Relaxed structures: P-6c2 BaTiSi3O9(11-20) on I4/m Ba2CaWO6(101)

1 cell of BaTiSi3O9(11-20) on 4 of Ba2CaWO6(101), with [0001] along [13-1]; the film is strained by +4.9% and +3.2% in the plane and −3.0% along its normal. The learned potential PET-MAD placed the film on the substrate, for up to three pairs of terminations. DFT then relaxed up to 6 Å on each side of the interface, with the rest of the substrate held and the rest of the film rigid, and the same atoms of each slab alone.

The interface (44 Ba, 16 Ca, 204 O, 36 Si, 12 Ti and 16 W atoms), relaxed in r2SCAN+rVV10:
328
Lattice="-8.8871 5.1322 0 -5.9248 -10.2644 0 0 0 53.76" pbc="T T F"
Ca -8.843 -8.51 6.9
Ca -5.881 -3.378 6.9
O -7.421 -7.241 7.824
O -4.458 -2.109 7.824
O -5.58 -5.193 7.937
O -7.579 -2.674 7.949
O -2.617 -0.061 7.937
O -4.617 2.458 7.949
O -4.742 -7.843 7.984
O -1.779 -2.711 7.984
O -11.699 -5.287 8.053
Ba -14.635 -5.214 8.052
O -10.323 -2.413 8.114
O -8.736 -0.155 8.053
Ba -11.672 -0.082 8.052
O -7.361 2.72 8.114
Ba -9.044 -5.019 8.168
Ba -6.081 0.113 8.168
W -11.858 -6.83 9.044
W -5.893 -6.837 8.984
W -8.896 -1.697 9.044
W -2.931 -1.705 8.984
O -6.169 -8.399 10.105
O -4.481 -6.21 10.14
O -7.191 -5.89 10.139
O -3.206 -3.267 10.105
O -1.518 -1.077 10.14
O -4.228 -0.757 10.139
O -10.374 -6.194 10.187
O -13.115 -5.934 10.234
Ba -11.829 -3.421 10.212
O -8.945 -3.277 10.235
O -7.411 -1.062 10.187
O -10.153 -0.801 10.234
Ba -8.867 1.711 10.212
O -5.983 1.855 10.235
Ba -5.96 -3.412 10.375
Ba -2.997 1.72 10.375
Ca -5.932 -10.255 11.505
Ca -8.88 -5.134 11.524
Ca -2.97 -5.123 11.505
Ca -5.917 -0.001 11.524
Ba -11.85 -6.839 12.712
Ba -5.925 -6.838 12.712
Ba -8.887 -1.706 12.712
Ba -2.962 -1.706 12.712
O -8.887 -6.981 12.813
O -13.246 -4.179 12.844
O -10.53 -4.223 12.782
O -7.321 -4.179 12.844
O -4.605 -4.223 12.782
O -11.85 -1.849 12.813
O -5.925 -1.849 12.813
O -7.567 0.909 12.782
O -1.643 0.909 12.782
O -10.283 0.953 12.844
O -4.359 0.953 12.844
O -8.887 3.284 12.813
W -8.887 -8.55 13.922
W -11.85 -3.417 13.922
W -5.925 -3.417 13.922
W -8.887 1.715 13.922
O -7.491 -7.788 14.999
O -11.85 -4.986 15.031
O -5.925 -4.986 15.031
O -10.453 -2.656 14.999
O -4.529 -2.656 14.999
O -8.887 0.146 15.031
O -2.962 0.146 15.031
O -7.491 2.477 14.999
Ba -5.925 -10.261 15.131
O -10.207 -7.744 15.062
Ba -8.887 -5.129 15.131
Ba -2.962 -5.128 15.131
O -13.169 -2.612 15.062
O -7.245 -2.611 15.062
Ba -5.925 0.004 15.131
O -10.207 2.521 15.062
Ca -11.85 -6.84 16.341
Ca -5.925 -6.84 16.341
Ca -8.887 -1.708 16.341
Ca -2.962 -1.708 16.341
Ba -8.887 -8.551 17.55
O -7.567 -5.936 17.62
Ba -11.85 -3.419 17.55
Ba -5.925 -3.419 17.55
O -10.53 -0.803 17.62
O -4.605 -0.804 17.62
Ba -8.887 1.714 17.55
O -7.567 4.329 17.62
O -5.925 -8.693 17.651
O -10.283 -5.892 17.682
O -4.359 -5.892 17.682
O -8.887 -3.561 17.651
O -2.962 -3.561 17.651
O -7.321 -0.759 17.682
O -1.396 -0.759 17.682
O -5.925 1.571 17.651
W -5.925 -10.262 18.76
W -8.887 -5.13 18.76
W -2.962 -5.13 18.76
W -5.925 0.002 18.76
O -13.416 -4.368 19.838
O -7.491 -4.368 19.838
O -10.453 0.764 19.838
O -4.529 0.764 19.838
O -7.245 -9.456 19.9
O -8.887 -6.699 19.869
O -10.207 -4.324 19.9
O -4.282 -4.324 19.9
O -11.85 -1.567 19.869
O -5.925 -1.567 19.869
O -7.245 0.808 19.9
O -8.887 3.566 19.869
Ba -11.85 -6.841 19.969
Ba -5.925 -6.841 19.969
Ba -8.887 -1.709 19.969
Ba -2.962 -1.709 19.969
Ca -11.862 -3.38 21.223
Ca -5.905 -3.435 21.186
Ca -8.894 1.707 21.21
Ca -2.944 1.696 21.171
O -12.207 -5.468 22.2
Ba -5.936 -0.142 22.297
Ba -2.946 -5.093 22.439
Ba -8.717 -4.973 22.355
O -4.35 -2.452 22.427
O -7.533 -2.42 22.38
O -9.002 -0.209 22.358
O -7.226 -7.689 22.481
O -1.648 -2.546 22.481
O -2.949 -0.139 22.454
Ba -0.148 0.007 22.54
O -4.703 2.455 22.529
O -10.28 -2.589 22.614
O -4.507 -7.584 22.702
O -5.975 -5.239 22.663
O -7.376 2.447 22.932
W -11.821 -6.742 23.413
W -8.853 -1.668 23.636
W -5.972 -6.886 23.739
W -3.015 -1.736 23.652
O -10.503 -5.695 24.194
O -8.672 -3.265 24.612
O -3.078 -3.299 24.644
O -1.619 -0.971 24.623
O -10.22 -0.871 24.646
O -4.416 -0.821 24.619
O -7.484 -0.679 24.555
O -7.539 -6.257 24.734
Ba -2.795 1.487 24.73
O -5.996 -8.419 24.839
Ba -5.842 -3.525 24.834
Ba -9.232 1.659 24.796
O -13.007 -6.009 24.917
O -4.819 -6.051 24.999
Ba -11.779 -2.884 25.028
O -5.632 2.245 25.274
Ca -9.159 -5.111 25.888
Ca -5.914 0.073 25.945
Si -6.303 3.493 26.141
O -11.196 -5.882 26.963
O -7.183 -4.534 27.054
O -7.481 2.841 27.108
Ba -6.209 -6.95 27.212
O -9.528 -3.37 27.38
O -2.967 1.2 27.442
O -7.088 -1.927 27.536
Si -7.976 -3.33 27.782
O -4.806 -0.768 28.024
O -12.747 -1.973 28.25
O -7.042 0.558 28.174
Si -6.331 -0.86 28.539
Ti -3.088 0.061 28.688
Ti -7.593 2.296 28.842
Ba -11.417 -4.34 28.992
Si -2.043 -3.452 29.32
O -11.621 0.277 29.333
O -1.269 0.284 29.339
O -7.896 -3.519 29.399
O -2.828 -2.119 29.432
O -9.343 1.654 29.381
O -7.836 4.114 29.436
Si -12.458 -1.19 29.616
O -6.546 -1.269 30.107
O -4.014 0.707 30.181
O -6.399 1.997 30.263
Si -8.914 5.011 30.27
O -4.932 -5.882 30.391
O -10.046 -6.903 30.534
O -11.404 -2.098 30.479
Si -7.373 -2.637 30.621
Si -4.86 1.934 30.793
O -14.018 -3.95 30.916
O -7.681 -5.847 31.246
O -10.031 -4.445 31.261
O -6.208 -3.443 31.384
O -8.645 -2.007 31.397
Si -9.26 -5.846 31.546
O -9.431 4.118 31.544
Ti -5.967 -5.333 31.91
Ti -10.41 -2.686 32.014
Ba -4.119 -1.937 32.08
Ba -8.427 0.548 32.154
Si -13.74 -3.349 32.447
O -4.957 1.629 32.398
O -4.212 -4.637 32.703
O -10.689 -0.874 32.708
O -5.629 -7.084 32.805
O -12.137 -3.302 32.81
O -9.572 -6.417 33.07
Si -9.303 4.327 33.17
O -14.41 -4.515 33.44
O -6.988 -4.68 33.545
Si -11.823 -0.062 33.532
O -9.374 -3.325 33.551
O -1.969 -0.76 33.658
Si -4.418 2.505 33.677
O -8.469 3.017 33.661
O -7.003 -1.949 33.77
Si -7.822 -3.372 34.039
O -11.053 1.281 34.138
O -4.73 -0.736 34.399
O -7.109 0.614 34.405
O -3.284 1.694 34.503
O -5.695 3.062 34.503
Si -6.323 -0.773 34.737
O -12.358 -0.979 34.764
Ba -6.964 -7.024 35.214
Ba -11.408 -4.462 35.21
Ti -2.982 -0.127 35.213
Ti -7.426 2.438 35.21
O -7.912 -3.547 35.661
Si -10.768 1.793 35.687
O -1.25 0.495 35.919
O -7.727 4.258 35.923
O -2.666 -1.952 36.021
O -9.175 1.83 36.026
O -6.609 -1.285 36.286
Si -12.266 -0.805 36.386
O -11.447 0.617 36.655
Si -8.861 5.07 36.748
O -4.025 0.452 36.761
O -6.412 1.807 36.766
O -4.932 -5.892 36.874
Si -7.38 -2.628 36.893
O -11.432 -2.115 36.877
O -9.966 -7.081 36.985
Si -4.859 1.761 37.255
O -14.015 -3.851 37.354
O -7.692 -5.868 37.615
O -10.072 -4.518 37.62
O -6.246 -3.439 37.719
O -8.658 -2.07 37.719
Si -9.285 -5.906 37.953
O -9.396 4.154 37.979
Ti -5.945 -5.259 38.429
Ti -10.389 -2.694 38.426
Ba -4.002 -1.891 38.43
Ba -8.446 0.67 38.426
Si -13.73 -3.339 38.903
O -4.95 1.585 38.877
O -4.212 -4.637 39.135
O -10.689 -0.874 39.139
O -5.629 -7.084 39.236
O -12.137 -3.302 39.242
O -9.572 -6.417 39.502
Si -9.303 4.327 39.602
O -14.41 -4.515 39.871
O -6.988 -4.68 39.977
O -9.374 -3.325 39.982
Si -11.823 -0.062 39.963
O -1.969 -0.76 40.089
Si -4.418 2.505 40.109
O -8.469 3.017 40.093
O -7.003 -1.949 40.201
Si -7.822 -3.372 40.47
O -11.053 1.281 40.57
O -4.73 -0.736 40.831
O -7.109 0.614 40.836
O -3.284 1.694 40.935
O -5.695 3.062 40.934
O -12.4 -1.06 41.07
Si -6.331 -0.788 41.203
Ba -6.995 -7.27 41.504
Ba -11.601 -4.618 41.488
Ti -3.009 -0.169 41.692
Ti -7.448 2.392 41.689
O -7.925 -3.562 42.107
Si -10.736 1.839 42.106
O -1.263 0.449 42.426
O -7.771 4.224 42.428
O -2.686 -1.979 42.457
O -9.18 1.783 42.459
Si -12.316 -0.907 42.64
O -6.653 -1.352 42.731
O -4.975 -5.916 43.074
O -11.446 -2.192 43.075
O -11.501 0.501 43.109
O -3.993 0.469 43.167
O -6.404 1.862 43.171
Si -8.859 5.08 43.304
Si -7.413 -2.668 43.391
O -10.041 -7.236 43.833
O -13.989 -3.781 43.77
Si -4.978 1.545 43.921
O -7.708 -5.97 44.135
Si -9.272 -5.893 44.131
O -10.13 -4.582 44.129
O -6.41 -3.57 44.291
O -8.7 -2.255 44.288
Ti -5.738 -5.315 44.634
Ti -10.545 -2.551 44.634
O -9.309 4.293 44.629
Si -11.462 0.573 44.961
O -4.157 -4.577 45.273
Si -13.676 -3.247 45.337
O -10.702 -0.815 45.276
O -10.706 1.87 45.32
Ba -3.498 -1.143 45.385
O -5.274 1.028 45.374
Ba -8.04 1.505 45.387
O -5.499 -6.911 45.505
O -12.048 -3.145 45.505
Si -9.171 4.554 46.33
O -14.279 -4.27 46.389
O -1.776 -0.405 46.829
O -8.26 3.363 46.838

The strained slab of P-6c2 BaTiSi3O9(11-20) alone (12 Ba, 108 O, 36 Si and 12 Ti atoms), relaxed in r2SCAN+rVV10:
168
Lattice="-8.8871 5.1322 0 -5.9248 -10.2644 0 0 0 33.6" pbc="T T F"
O -7.022 -4.337 6.794
O -9.425 -2.969 7.026
O -7.064 -1.709 7.282
Si -7.888 -3.14 7.362
O -4.745 -0.668 8.118
O -7 0.79 8.126
Si -6.365 -0.702 8.295
O -3.416 1.666 8.329
Ba -6.738 -6.014 8.395
O -9.285 -5.897 8.394
O -5.723 3.147 8.382
Ba -10.957 -3.923 8.513
Si -10.07 -7.216 8.661
O -11.608 0.387 8.714
Ti -3.211 -0.112 8.974
Ti -7.357 2.361 8.995
O -7.873 -3.464 9.082
O -2.728 -2.015 9.379
O -1.38 0.352 9.396
O -9.234 1.769 9.383
O -7.927 4.173 9.351
Si -10.85 1.694 9.451
O -6.676 -1.221 9.87
Si -12.042 -0.37 10.148
Si -0.082 -0.105 10.242
O -4.771 -5.614 10.368
Si -7.421 -2.613 10.369
O -11.353 -1.835 10.381
O -10.065 -7.248 10.538
O -4.136 0.308 10.54
O -6.536 1.773 10.566
O -14.107 -3.918 10.903
O -11.26 0.969 10.939
Si -4.985 1.606 10.983
O -7.732 -5.917 11.175
O -10.146 -4.562 11.176
O -6.332 -3.476 11.245
O -8.721 -2.136 11.252
Si -9.311 -5.902 11.504
O -9.455 4.124 11.534
Ti -5.983 -5.258 11.968
Ti -10.427 -2.69 11.974
Ba -3.991 -2.056 12.069
Ba -8.626 0.621 12.052
Si -13.788 -3.373 12.429
O -5.032 1.49 12.559
O -4.258 -4.654 12.696
O -10.735 -0.892 12.7
O -5.674 -7.101 12.798
O -12.183 -3.319 12.803
O -9.617 -6.434 13.063
Si -9.349 4.309 13.163
O -14.455 -4.533 13.432
O -7.033 -4.698 13.538
O -9.419 -3.342 13.543
Si -11.868 -0.079 13.524
O -2.015 -0.777 13.65
Si -4.463 2.487 13.67
O -8.515 2.999 13.654
O -7.049 -1.967 13.762
Si -7.867 -3.389 14.031
O -11.098 1.264 14.131
O -4.775 -0.754 14.392
O -7.155 0.596 14.397
O -3.329 1.676 14.496
O -5.741 3.045 14.496
Si -6.368 -0.791 14.73
O -12.403 -0.996 14.756
Ba -7.01 -7.041 15.207
Ba -11.454 -4.479 15.203
Ti -3.028 -0.144 15.206
Ti -7.472 2.42 15.203
O -7.957 -3.564 15.654
Si -10.813 1.776 15.68
O -1.295 0.478 15.911
O -7.772 4.241 15.916
O -2.712 -1.969 16.013
O -9.22 1.813 16.018
O -6.655 -1.302 16.279
Si -12.311 -0.823 16.379
O -11.493 0.599 16.648
Si -8.906 5.053 16.74
O -4.071 0.435 16.753
O -6.457 1.79 16.759
O -4.977 -5.909 16.866
Si -7.425 -2.645 16.886
O -11.477 -2.133 16.87
O -10.011 -7.099 16.978
Si -4.905 1.743 17.247
O -14.061 -3.868 17.347
O -7.738 -5.886 17.608
O -10.117 -4.536 17.613
O -6.291 -3.456 17.712
O -8.703 -2.087 17.711
Si -9.33 -5.923 17.945
O -9.441 4.136 17.972
Ti -5.99 -5.276 18.422
Ti -10.434 -2.712 18.419
Ba -4.047 -1.909 18.422
Ba -8.491 0.653 18.418
Si -13.776 -3.357 18.896
O -4.995 1.568 18.87
O -4.258 -4.654 19.127
O -10.735 -0.892 19.132
O -5.674 -7.101 19.229
O -12.183 -3.319 19.234
O -9.617 -6.434 19.494
Si -9.349 4.309 19.595
O -14.455 -4.533 19.864
O -7.033 -4.698 19.969
O -9.419 -3.342 19.975
Si -11.868 -0.079 19.956
O -2.015 -0.777 20.082
Si -4.463 2.487 20.101
O -8.515 2.999 20.085
O -7.049 -1.967 20.194
Si -7.867 -3.389 20.463
O -11.098 1.264 20.562
O -4.775 -0.754 20.823
O -7.155 0.596 20.829
O -3.329 1.676 20.927
O -5.741 3.045 20.927
O -12.446 -1.078 21.063
Si -6.377 -0.805 21.196
Ba -7.04 -7.287 21.497
Ba -11.646 -4.636 21.481
Ti -3.054 -0.187 21.685
Ti -7.493 2.374 21.682
O -7.971 -3.579 22.1
Si -10.781 1.822 22.099
O -2.732 -1.997 22.45
O -1.308 0.432 22.419
O -7.816 4.207 22.421
O -9.225 1.765 22.451
Si -12.362 -0.924 22.632
O -6.699 -1.369 22.724
O -5.021 -5.933 23.067
O -11.491 -2.209 23.068
O -11.547 0.484 23.102
O -4.039 0.452 23.159
O -6.449 1.845 23.163
Si -8.904 5.063 23.297
Si -7.459 -2.685 23.384
O -10.087 -7.253 23.826
O -14.034 -3.798 23.762
Si -5.024 1.528 23.913
O -7.753 -5.987 24.128
Si -9.317 -5.911 24.123
O -10.175 -4.599 24.122
O -6.455 -3.587 24.283
O -8.745 -2.272 24.28
Ti -5.783 -5.332 24.626
Ti -10.591 -2.568 24.627
O -9.354 4.275 24.622
Si -11.507 0.555 24.954
O -4.203 -4.594 25.265
Si -13.721 -3.265 25.33
O -10.748 -0.833 25.269
O -10.752 1.853 25.312
Ba -3.544 -1.16 25.377
O -5.319 1.011 25.367
Ba -8.085 1.487 25.38
O -5.544 -6.929 25.498
O -12.094 -3.162 25.498
Si -9.216 4.537 26.322
O -5.437 -9.42 26.382
O -1.822 -0.422 26.822
O -8.305 3.345 26.83
